Relaxed structures from a DFT study of the aqueous cleavage of the Si-O bond of Si(OH)2F-OSiH3 (a cluster model of SiO2) by water (helped by NH4⁺); 3 further explicit waters

They can include metastable forms and fragments. Learned potentials proposed many of the starting structures.

The reactants' complex (1 F, 17 H, 1 N, 7 O and 2 Si atoms, charge +1, singlet), relaxed in B3LYP-D4 in a continuum of water:
28
pbc="F F F"
O 1.844 -0.451 1.572
Si 0.971 -1.676 0.99
O 0.723 -1.623 -0.613
F 1.827 -2.99 1.36
O -0.464 -1.834 1.71
Si -2.02 -2.388 1.678
O -1.285 0.14 -1.367
N -1.549 1.695 0.971
O 0.881 1.759 -1.927
O 1.254 2.017 0.758
O 2.513 -0.434 -2.119
H 1.649 0.484 1.285
H 1.443 -1.25 -1.211
H -2.314 -2.985 0.354
H -2.182 -3.404 2.742
H -2.922 -1.241 1.93
H -1.976 -0.205 -1.953
H -0.688 -0.617 -1.166
H -2.105 2.547 0.839
H -1.635 1.078 0.133
H -1.879 1.205 1.809
H -0.541 1.942 1.074
H 0.009 1.298 -1.894
H 0.778 2.499 -2.545
H 1.229 2.048 -0.232
H 1.824 2.747 1.045
H 2.022 0.419 -2.202
H 2.592 -0.778 -3.022

The products' complex (1 F, 17 H, 1 N, 7 O and 2 Si atoms, charge +1, singlet), relaxed in B3LYP-D4 in a continuum of water:
28
pbc="F F F"
O -0.943 1.817 0.566
Si -1.772 0.597 1.232
O -1.752 -0.789 0.381
F -3.331 0.99 1.294
O 0.578 -2.033 0.605
Si 1.469 -2.169 2.001
O -1.162 0.451 2.73
N 1.868 1.449 0.028
O -1.172 -0.393 -2.373
O 1.418 -0.812 -1.607
O -1.255 2.323 -1.986
H -1.116 2.07 -0.396
H -0.922 -1.338 0.474
H 2.145 -0.885 2.314
H 2.493 -3.234 1.868
H 0.508 -2.518 3.07
H -1.452 -0.273 3.305
H 1.002 -1.666 -0.221
H 0.901 1.671 0.34
H 1.823 0.646 -0.639
H 2.442 1.195 0.839
H 2.28 2.268 -0.433
H 0.541 -0.697 -2.052
H -1.645 -0.909 -3.044
H 2.013 -1.212 -2.26
H -1.56 -0.649 -1.508
H -2.11 2.711 -2.227
H -1.291 1.389 -2.302

An intermediate (1 F, 17 H, 1 N, 7 O and 2 Si atoms, charge +1, singlet), relaxed in B3LYP-D4 in a continuum of water:
28
pbc="F F F"
O -1.511 -1.598 -0.85
Si -1.215 -0.496 0.37
O 0.173 -0.646 1.289
F -2.159 -1.365 1.495
O -2.112 0.88 0.521
Si -3.377 1.396 1.442
O -0.204 0.44 -0.904
N 2.707 0.386 0.639
O 1.938 -0.727 -1.922
O 0.934 2.677 -0.029
O 0.646 -3.092 -1.851
H -2.124 -2.302 -0.589
H 0.05 -1.128 2.121
H -3.629 2.811 1.078
H -4.595 0.596 1.167
H -3.05 1.314 2.886
H 0.474 3.105 0.712
H 2.171 -0.48 -2.829
H 3.534 0.241 1.225
H 2.831 -0.037 -0.297
H 2.509 1.391 0.52
H 1.856 -0.051 1.057
H 0.14 1.329 -0.599
H 0.573 -0.017 -1.354
H 1.043 3.376 -0.693
H 1.614 -1.665 -1.965
H 0.93 -3.703 -1.154
H -0.146 -2.637 -1.485

An intermediate (1 F, 17 H, 1 N, 7 O and 2 Si atoms, charge +1, singlet), relaxed in B3LYP-D4 in a continuum of water:
28
pbc="F F F"
O -1.614 -2.433 -1.55
Si -1.396 -1.321 -0.322
O -0.674 -0.197 -1.49
F -2.068 -2.437 0.836
O 0.031 -1.253 0.564
Si 0.389 -1.757 2.102
O 2.445 2.231 -0.147
N 2.332 -0.531 -0.91
O -1.856 2.287 0.941
O -2.595 -0.2 0.071
O -0.092 2.124 -0.933
H -2.05 -3.249 -1.263
H -1.114 -0.187 -2.352
H -0.558 -1.184 3.087
H 0.4 -3.234 2.21
H 1.754 -1.247 2.381
H 2.99 2.882 -0.617
H 2.598 2.397 0.797
H 2.213 -0.619 -1.924
H 2.515 0.463 -0.666
H 3.12 -1.114 -0.61
H 1.456 -0.834 -0.43
H -2.229 1.408 0.676
H 0.849 2.199 -0.599
H -2.568 2.929 0.792
H -3.236 -0.546 0.711
H -0.73 2.336 -0.168
H -0.314 1.087 -1.187

An intermediate (1 F, 17 H, 1 N, 7 O and 2 Si atoms, charge +1, singlet), relaxed in B3LYP-D4 in a continuum of water:
28
pbc="F F F"
O -0.482 3.043 0.014
Si -0.938 1.637 -0.744
O -0.386 1.291 -2.285
F -2.402 2.292 -1.315
O 0.663 0.946 -0.078
Si 1.91 1.817 0.66
O -1.706 0.415 0.099
N -0.804 -0.833 2.418
O 1.233 -1.393 -0.575
O 0.27 -3.205 1.264
O 0.043 -1.368 -2.987
H 0.833 -1.56 -1.469
H -0.989 1.596 -2.98
H 2.383 2.903 -0.22
H 2.983 0.813 0.842
H 1.48 2.325 1.977
H -0.075 -0.286 2.888
H 0.879 -0.103 -0.275
H -1.575 -0.991 3.075
H -1.153 -0.315 1.575
H 0.858 -2.064 0.045
H -0.411 -1.747 2.109
H -1.076 3.798 -0.099
H 0.642 -1.426 -3.748
H -0.372 -3.86 0.946
H 0.963 -3.721 1.706
H -0.103 -0.404 -2.845
H -2.67 0.4 0
